Relaxed structures: In0.125Al0.8125Ga0.0625N/GaN on In0.125Ga0.875N(0001)

Each layer is strained to the substrate's lattice, and an alloy is one quasirandom cell.

Bulk In0.125Al0.8125Ga0.0625N, strained in its (0001) plane (13 Al, 1 Ga, 2 In and 16 N atoms), relaxed in r2SCAN+rVV10:
32
Lattice="6.454 0 0 -3.227 5.5893 0 0 0 10.0378" pbc="T T T"
N 4.842 0.917 0.641
N 1.61 1.081 0.593
N 0.144 3.661 0.559
N 3.084 3.665 0.57
Al -0.007 1.886 1.175
Al 3.233 1.885 1.173
In -1.61 4.639 1.18
Al 1.611 4.644 1.22
N 3.357 1.95 3.083
N -0.127 1.953 3.078
N 1.612 4.654 3.165
N -1.609 4.513 3.308
Al 4.845 0.95 3.702
In 1.613 0.971 3.763
Al 0.004 3.711 3.782
Al 3.225 3.716 3.771
N 4.882 0.911 5.631
N 0.01 3.708 5.709
N 3.218 3.752 5.687
N 1.578 0.909 5.897
Al 1.614 4.662 6.241
Al -0.022 1.86 6.303
Ga 3.257 1.861 6.299
Al -1.614 4.631 6.296
N 1.612 4.671 8.142
N -0.03 1.861 8.194
N 3.247 1.86 8.246
N -1.616 4.639 8.221
Al 1.605 0.95 8.718
Al 0.027 3.717 8.719
Al 3.196 3.722 8.731
Al 4.842 0.917 8.77

A superlattice of the two layers (19 Al, 25 Ga, 4 In and 48 N atoms), relaxed in r2SCAN:
96
Lattice="6.454 0 0 -3.227 5.5893 0 0 0 30.4975" pbc="T T T"
N 1.617 1.093 0.64
N 0.146 3.663 0.588
N 3.089 3.663 0.593
N 4.843 0.929 0.664
Al -0.007 1.892 1.203
Al 3.242 1.891 1.207
In -1.608 4.643 1.198
Al 1.616 4.65 1.234
N -0.127 1.958 3.092
N 3.362 1.955 3.101
N 1.615 4.66 3.17
N -1.607 4.518 3.317
Al 4.848 0.954 3.723
In 1.615 0.974 3.776
Al 0.005 3.717 3.795
Al 3.228 3.722 3.787
N 4.883 0.914 5.637
N 0.012 3.712 5.71
N 3.218 3.757 5.69
N 1.578 0.913 5.898
Al -0.021 1.864 6.309
Ga 3.257 1.866 6.305
Al -1.613 4.634 6.302
Al 1.614 4.665 6.251
N 1.61 4.674 8.14
N -0.031 1.864 8.188
N 3.246 1.862 8.24
N -1.617 4.642 8.214
Al 1.603 0.953 8.718
Al 0.025 3.719 8.721
Al 3.195 3.725 8.731
Al 4.841 0.921 8.769
N 1.607 1.083 10.617
N 0.141 3.662 10.589
N 3.081 3.666 10.596
N 4.84 0.918 10.666
Al -0.01 1.885 11.206
Al 3.23 1.885 11.201
In -1.615 4.641 11.213
Al 1.61 4.645 11.251
N -0.132 1.948 13.1
N 3.353 1.947 13.097
N 1.61 4.656 13.182
N -1.616 4.514 13.327
Al 4.837 0.95 13.729
In 1.611 0.972 13.792
Al 0.002 3.711 13.793
Al 3.22 3.711 13.791
N 4.838 0.929 15.657
N 0.012 3.706 15.697
N 3.211 3.706 15.695
N 1.612 0.929 15.909
Ga -1.615 4.621 16.342
Ga 1.612 4.656 16.319
Ga -0.026 1.862 16.371
Ga 3.249 1.863 16.371
N -0.017 1.861 18.323
N 3.241 1.861 18.323
N -1.615 4.636 18.305
N 1.612 4.656 18.289
Ga 1.612 0.921 18.886
Ga 4.839 0.921 18.929
Ga 0 3.723 18.915
Ga 3.224 3.723 18.916
N 1.613 0.926 20.855
N 4.84 0.924 20.883
N 0.002 3.724 20.873
N 3.224 3.724 20.873
Ga 0.004 1.858 21.471
Ga 3.222 1.858 21.471
Ga -1.614 4.656 21.47
Ga 1.613 4.651 21.482
N 0.004 1.862 23.431
N 3.225 1.862 23.431
N -1.612 4.657 23.43
N 1.614 4.654 23.439
Ga 1.615 0.928 24.038
Ga 4.842 0.932 24.026
Ga -0.002 3.725 24.037
Ga 3.232 3.724 24.037
N 1.616 0.93 25.999
N 4.842 0.936 25.981
N -0.003 3.728 25.999
N 3.234 3.728 25.998
Ga -0.002 1.86 26.594
Ga 3.233 1.861 26.594
Ga -1.612 4.661 26.619
Ga 1.616 4.665 26.58
N -0.005 1.86 28.549
N 3.237 1.861 28.55
N 1.616 4.674 28.529
N -1.611 4.666 28.598
Ga 0.03 3.722 29.146
Ga 3.201 3.721 29.149
Ga 4.843 0.929 29.18
Ga 1.616 0.964 29.172

A superlattice of the two layers (19 Al, 26 Ga, 3 In and 48 N atoms), relaxed in r2SCAN:
96
Lattice="6.454 0 0 -3.227 5.5893 0 0 0 30.4975" pbc="T T T"
N -0.129 1.946 0.632
N 3.362 1.943 0.642
N -1.608 4.505 0.632
N 1.614 4.658 0.708
In 1.614 0.931 1.242
Al 4.848 0.948 1.244
Al -0.013 3.721 1.259
Al 3.245 3.726 1.252
N 4.883 0.919 3.148
N -0.004 3.729 3.184
N 3.238 3.775 3.164
N 1.579 0.913 3.376
Al 1.617 4.668 3.732
Al -0.018 1.873 3.792
Ga 3.255 1.876 3.788
Al -1.611 4.646 3.813
N 1.615 4.674 5.627
N -0.023 1.872 5.677
N 3.246 1.871 5.73
N -1.614 4.65 5.719
Al 1.607 0.963 6.221
Al 0.031 3.724 6.218
Al 3.196 3.729 6.232
Al 4.845 0.926 6.255
N 1.612 1.089 8.122
N 0.146 3.668 8.086
N 3.086 3.672 8.098
N 4.844 0.924 8.159
Al -0.007 1.893 8.707
Al 3.236 1.892 8.706
In -1.608 4.645 8.713
Al 1.614 4.65 8.751
N -0.13 1.957 10.6
N 3.361 1.954 10.605
N 1.612 4.66 10.686
N -1.609 4.519 10.831
Al 4.846 0.954 11.24
In 1.613 0.979 11.286
Al 0.005 3.715 11.309
Al 3.226 3.72 11.3
N 4.881 0.91 13.167
N 0.014 3.707 13.224
N 3.214 3.75 13.205
N 1.577 0.911 13.404
Al -0.015 1.863 13.832
Ga 3.249 1.863 13.83
Al -1.614 4.629 13.802
Al 1.614 4.654 13.777
N -0.02 1.861 15.72
N -1.617 4.633 15.702
N 1.611 4.655 15.683
N 3.236 1.859 15.772
Ga 1.602 0.915 16.311
Ga 0 3.723 16.33
Ga 3.221 3.729 16.339
Ga 4.843 0.916 16.35
N 1.608 0.921 18.283
N 4.841 0.919 18.306
N 0.001 3.721 18.294
N 3.222 3.724 18.299
Ga 0.001 1.856 18.901
Ga 3.221 1.855 18.894
Ga 1.611 4.649 18.915
Ga -1.615 4.652 18.901
N -0.001 1.858 20.864
N 3.224 1.857 20.86
N -1.615 4.652 20.865
N 1.611 4.651 20.875
Ga 1.612 0.926 21.472
Ga 4.838 0.928 21.472
Ga -0.004 3.719 21.476
Ga 3.227 3.719 21.474
N 1.612 0.927 23.436
N 4.839 0.93 23.437
N -0.004 3.72 23.439
N 3.228 3.72 23.437
Ga 0 1.857 24.048
Ga 3.224 1.858 24.048
Ga -1.615 4.656 24.048
Ga 1.613 4.654 24.036
N 0.003 1.859 26.014
N 3.224 1.859 26.014
N -1.614 4.659 26.014
N 1.614 4.656 25.995
Ga 1.614 0.929 26.637
Ga 4.84 0.924 26.611
Ga 0.006 3.728 26.607
Ga 3.222 3.727 26.609
N 1.615 0.931 28.619
N 4.841 0.921 28.569
N 0.011 3.733 28.563
N 3.218 3.732 28.568
Ga -0.022 1.879 29.18
Ga 3.252 1.878 29.185
Ga -1.611 4.63 29.18
Ga 1.613 4.656 29.215
